Relaxed structures from a DFT study of the aqueous cleavage of the Si-N bond of SiF2-NH in the ring SiF2NH(SiH2NH)2 (a cluster model of silicon nitride) by acid hydrolysis with H3O⁺; 3 further explicit waters

They can include metastable forms and fragments. Learned potentials proposed many of the starting structures.

The reactants' complex (2 F, 16 H, 3 N, 4 O and 3 Si atoms, charge +1, singlet), relaxed in B3LYP-D4 in a continuum of water:
28
pbc="F F F"
F -1.351 -2.133 -0.795
Si 0.134 -1.716 -1.277
F 0.394 -2.827 -2.411
N 1.194 -1.81 0.024
Si 2.468 -0.726 0.498
N 2.013 0.832 -0.135
Si 1.229 1.18 -1.647
N 0.162 -0.171 -1.979
O -2.49 0.988 -1.062
O -2.135 0.86 1.479
O -2.179 -1.674 1.98
O 0.205 1.765 1.941
H 1.111 -2.648 0.607
H 2.543 -0.677 1.974
H 3.784 -1.161 -0.031
H 2.688 1.564 0.116
H 2.184 1.329 -2.771
H 0.449 2.431 -1.518
H -0.18 -0.16 -2.947
H -2.561 1.9 -1.388
H 0.81 1.484 1.213
H -1.655 0.642 -1.441
H -2.297 0.938 0.47
H -2.134 -0.135 1.712
H -1.515 -1.952 2.631
H -1.909 -2.095 1.145
H -1.194 1.236 1.669
H 0.234 2.735 1.943

The products' complex (2 F, 16 H, 3 N, 4 O and 3 Si atoms, charge +1, singlet), relaxed in B3LYP-D4 in a continuum of water:
28
pbc="F F F"
F -2.53 -1.995 1.808
Si -1.431 -1.706 0.567
F -2.24 -2.709 -0.44
N -0.206 -1.378 -0.927
Si -0.821 -0.29 -2.246
N -0.287 1.316 -1.951
Si -0.71 2.505 -0.801
N 0.111 2.111 0.795
O 2.552 0.951 0.222
O -1.761 -0.076 0.5
O -0.138 -2.328 1.407
O 2.529 -1.543 1.346
H 0.077 -2.288 -1.312
H -0.195 -0.758 -3.497
H -2.285 -0.423 -2.273
H 0.527 1.576 -2.516
H -0.126 3.801 -1.185
H -2.146 2.569 -0.5
H 0.171 2.909 1.441
H 2.572 0.056 0.648
H 3.352 1.4 0.535
H -0.404 1.355 1.271
H -2.486 0.229 1.066
H -0.35 -2.664 2.292
H 0.666 -0.971 -0.564
H 1.091 1.741 0.638
H 1.596 -1.848 1.425
H 2.874 -1.545 2.252

An intermediate (2 F, 16 H, 3 N, 4 O and 3 Si atoms, charge +1, singlet), relaxed in B3LYP-D4 in a continuum of water:
28
pbc="F F F"
F 0.257 0.003 -0.92
Si 1.211 0.483 0.52
F 2.116 0.904 1.881
N -0.329 0.441 1.381
Si -1.733 0.922 0.521
N -1.343 2.37 -0.597
Si 0.343 2.578 -1.398
N 1.519 1.974 -0.328
O -0.554 -2.348 -2.04
O 0.737 -3.122 0.034
O -0.865 -2.399 1.888
O 2.105 -0.928 0.281
H -0.696 -1.427 1.829
H -2.73 1.48 1.454
H -2.326 -0.076 -0.377
H -2.058 2.391 -1.342
H 0.19 1.93 -2.708
H 0.471 4.042 -1.533
H 2.089 2.668 0.156
H -0.151 -2.554 -2.898
H -1.525 3.229 -0.056
H 0.212 -2.952 -0.832
H 1.367 -2.324 0.099
H 0.073 -2.955 0.806
H -0.603 -2.655 2.786
H 2.833 -1.043 0.911
H -0.326 -1.412 -1.857
H -0.286 0.782 2.343

An intermediate (2 F, 16 H, 3 N, 4 O and 3 Si atoms, charge +1, singlet), relaxed in B3LYP-D4 in a continuum of water:
28
pbc="F F F"
F 0.494 -2.433 -1.347
Si 0.202 -1.78 0.121
F -0.334 -3.25 0.696
N -1.498 -1.097 0.289
Si -2.501 -0.906 -1.229
N -1.633 0.243 -2.152
Si 0.064 0.456 -2.319
N 0.76 -0.063 -0.733
O 1.281 -1.601 1.322
O -1.629 1.363 1.491
O 2.994 0.472 1.74
O 0.936 2.213 1.189
H -2.007 -1.719 0.934
H -3.821 -0.39 -0.835
H -2.57 -2.268 -1.79
H -2.209 0.931 -2.644
H 0.369 1.883 -2.535
H 0.715 -0.392 -3.334
H 1.777 -0.162 -0.862
H 1.892 -0.83 1.41
H 3.403 0.425 2.619
H -1.866 1.3 2.429
H -0.718 1.742 1.473
H 0.675 0.721 -0.058
H -1.495 -0.149 0.778
H 3.738 0.527 1.117
H 1.75 1.736 1.471
H 1.232 3.029 0.759

An intermediate (2 F, 16 H, 3 N, 4 O and 3 Si atoms, charge +1, singlet), relaxed in B3LYP-D4 in a continuum of water:
28
pbc="F F F"
F 0.395 -0.878 -2.459
Si 0.274 -0.252 -0.911
F -0.019 0.439 0.688
N 0.847 -1.68 -0.097
Si 1.685 -1.501 1.376
N 2.835 -0.025 1.228
Si 2.381 1.493 0.221
N 1.473 0.99 -1.13
O -1.401 0.027 -1.21
O -2.548 -0.489 -3.437
O -1.917 0.485 2.687
O -3.154 0.948 0.329
H 1.137 -2.459 -0.687
H 2.604 -2.634 1.594
H 0.896 -1.198 2.578
H 3.085 0.286 2.18
H 1.725 2.37 1.2
H 3.689 2.027 -0.201
H -2.497 -1.428 -3.682
H -2.109 0.413 -0.534
H 1.957 1.008 -2.028
H 3.724 -0.379 0.842
H -3.499 -0.294 -3.389
H -3.97 0.43 0.236
H -1.09 0.451 2.167
H -1.84 -0.205 -2.107
H -1.812 1.244 3.282
H -2.85 0.811 1.265

An intermediate (2 F, 16 H, 3 N, 4 O and 3 Si atoms, charge +1, singlet), relaxed in B3LYP-D4 in a continuum of water:
28
pbc="F F F"
F 2.961 -1.28 -1.187
Si 1.464 -1.259 -0.422
F 1.042 -2.689 -1.091
N -0.284 -1.383 0.57
Si -1.837 -1.561 -0.32
N -1.831 -0.205 -1.385
Si -0.456 0.352 -2.296
N 0.924 0.203 -1.224
O 2.141 -1.218 1.101
O 0.503 2.074 0.793
O -2.057 1.999 0.676
O 1.323 0.796 2.831
H -0.168 -2.179 1.21
H -2.965 -1.466 0.627
H -1.796 -2.89 -0.96
H -2.73 -0.03 -1.846
H -0.639 1.774 -2.653
H -0.253 -0.442 -3.532
H 1.734 0.632 -1.686
H 3.111 -1.222 1.106
H -2.481 2.812 0.357
H -0.524 2.122 0.819
H 0.833 1.619 1.667
H 0.714 1.428 0.041
H -0.34 -0.564 1.191
H -2.158 1.348 -0.052
H 2.064 1.213 3.3
H 1.705 0.015 2.365

An intermediate (2 F, 16 H, 3 N, 4 O and 3 Si atoms, charge +1, singlet), relaxed in B3LYP-D4 in a continuum of water:
28
pbc="F F F"
F 0.585 -0.854 -2.741
Si 0.406 0.088 -1.361
F 1.845 0.818 -1.639
N 0.368 1.089 0.324
Si -1.197 1.218 1.233
N -2.183 2.169 0.216
Si -2.213 2.005 -1.504
N -1.086 0.747 -1.895
O 0.607 -3.688 -1.446
O 0.487 -1.352 -0.428
O 0.936 -1.871 1.931
O 2.331 0.355 2.476
H 0.664 2.046 0.088
H -1.632 -0.178 1.429
H -0.955 1.892 2.522
H -2.653 2.975 0.631
H -1.875 3.314 -2.12
H -3.532 1.585 -2.038
H -1.361 0.298 -2.772
H -0.223 -3.945 -1.882
H 1.466 -1.113 2.294
H 1.286 -3.77 -2.136
H 0.53 -2.262 -0.907
H 0.647 -1.532 0.628
H 1.126 0.758 0.949
H 0.132 -1.927 2.473
H 3.294 0.285 2.372
H 2.198 0.848 3.301

An intermediate (2 F, 16 H, 3 N, 4 O and 3 Si atoms, charge +1, singlet), relaxed in B3LYP-D4 in a continuum of water:
28
pbc="F F F"
F -0.725 -1.647 2.378
Si -0.006 -1.137 0.949
F 1.135 -2.304 1.085
N -1.433 -1.365 0.028
Si -2.043 -1.055 -1.565
N -0.7 -1.22 -2.64
Si 0.902 -1.49 -2.114
N 1.021 -0.509 -0.593
O 1.319 2.487 0.906
O 0.284 2.191 -1.573
O -0.314 0.966 4.094
O 0.393 0.343 1.732
H -2.167 -1.765 0.617
H -2.626 0.304 -1.717
H -3.124 -2.039 -1.816
H -0.83 -0.931 -3.611
H 1.875 -0.971 -3.095
H 1.228 -2.873 -1.718
H 0.756 0.458 -0.862
H 1.005 2.559 -0.031
H 2.001 -0.441 -0.29
H 2.289 2.494 0.864
H 0.712 2.492 -2.39
H -0.659 2.392 -1.688
H -1.274 0.909 4.231
H 0.071 0.388 4.774
H 0.078 0.526 2.698
H 0.833 1.237 1.346

An intermediate (2 F, 16 H, 3 N, 4 O and 3 Si atoms, charge +1, singlet), relaxed in B3LYP-D4 in a continuum of water:
28
pbc="F F F"
F -2.828 -1.356 -1.273
Si -1.954 -0.21 -0.485
F -3.383 0.521 0.049
N -1.39 -0.505 1.113
Si 0.046 -1.008 1.933
N 0.802 -2.19 0.925
Si 0.201 -2.642 -0.609
N -0.379 -1.089 -1.323
O 2.334 0.317 -1.09
O 0.745 2.337 -0.869
O -1.519 1.154 -1.379
O 0.688 3.062 1.588
H -2.101 -0.216 1.788
H 1.009 0.099 2.181
H -0.366 -1.534 3.258
H 1.745 -2.495 1.169
H 1.282 -3.2 -1.446
H -0.976 -3.532 -0.601
H -0.641 -1.215 -2.308
H 1.439 1.594 -0.94
H 3.058 0.409 -1.731
H 2.754 0.034 -0.261
H 0.702 2.63 0.116
H 0.434 -0.454 -1.35
H -2.187 1.859 -1.356
H -0.146 1.907 -1.098
H 0.796 2.279 2.153
H -0.167 3.443 1.848

An intermediate (2 F, 16 H, 3 N, 4 O and 3 Si atoms, charge +1, singlet), relaxed in B3LYP-D4 in a continuum of water:
28
pbc="F F F"
F 0.287 -0.015 2.603
Si 0.314 -0.202 0.936
F 1.795 -0.99 0.982
N 0.316 -0.483 -1.019
Si -1.285 -0.427 -1.867
N -2.3 -1.549 -1.056
Si -2.302 -2.003 0.6
N -0.574 -1.943 1.139
O 3.799 1.427 0.315
O 1.219 1.367 0.716
O -1.185 0.577 0.684
O 0.132 3.279 -0.688
H 0.943 0.227 -1.42
H -1.703 0.983 -1.922
H -1.068 -0.932 -3.241
H -2.785 -2.203 -1.674
H -3.071 -1.176 1.544
H -2.751 -3.409 0.682
H -0.505 -2.172 2.139
H 4.233 0.605 0.597
H -1.612 0.941 1.471
H -0.032 -2.681 0.672
H 0.796 2.109 0.175
H 2.219 1.367 0.574
H 0.788 -1.372 -1.229
H 4.227 2.125 0.836
H 0.738 3.612 -1.369
H -0.631 2.935 -1.181

An intermediate (2 F, 16 H, 3 N, 4 O and 3 Si atoms, charge +1, singlet), relaxed in B3LYP-D4 in a continuum of water:
28
pbc="F F F"
F 0.065 0.09 2.803
Si 0.487 -0.379 1.237
F 1.411 -1.683 1.797
N 0.786 -1.063 -0.606
Si -0.422 -0.793 -1.923
N -1.926 -1.354 -1.32
Si -2.516 -1.372 0.291
N -1.073 -1.651 1.331
O 2.516 2.161 -0.945
O 1.874 0.645 1.114
O -0.581 0.823 0.517
O 0.139 2.856 -0.783
H 1.685 -0.651 -0.886
H -0.333 0.632 -2.274
H -0.036 -1.627 -3.081
H -2.485 -1.889 -1.988
H -3.152 -0.139 0.789
H -3.443 -2.514 0.438
H -1.344 -1.637 2.322
H 1.18 2.684 -0.916
H -1.185 1.212 1.168
H -0.716 -2.603 1.181
H 2.407 1.562 -0.147
H 2.65 0.275 1.558
H 0.987 -2.068 -0.527
H 3.175 2.828 -0.698
H -0.182 2.017 -0.236
H 0.035 3.639 -0.214
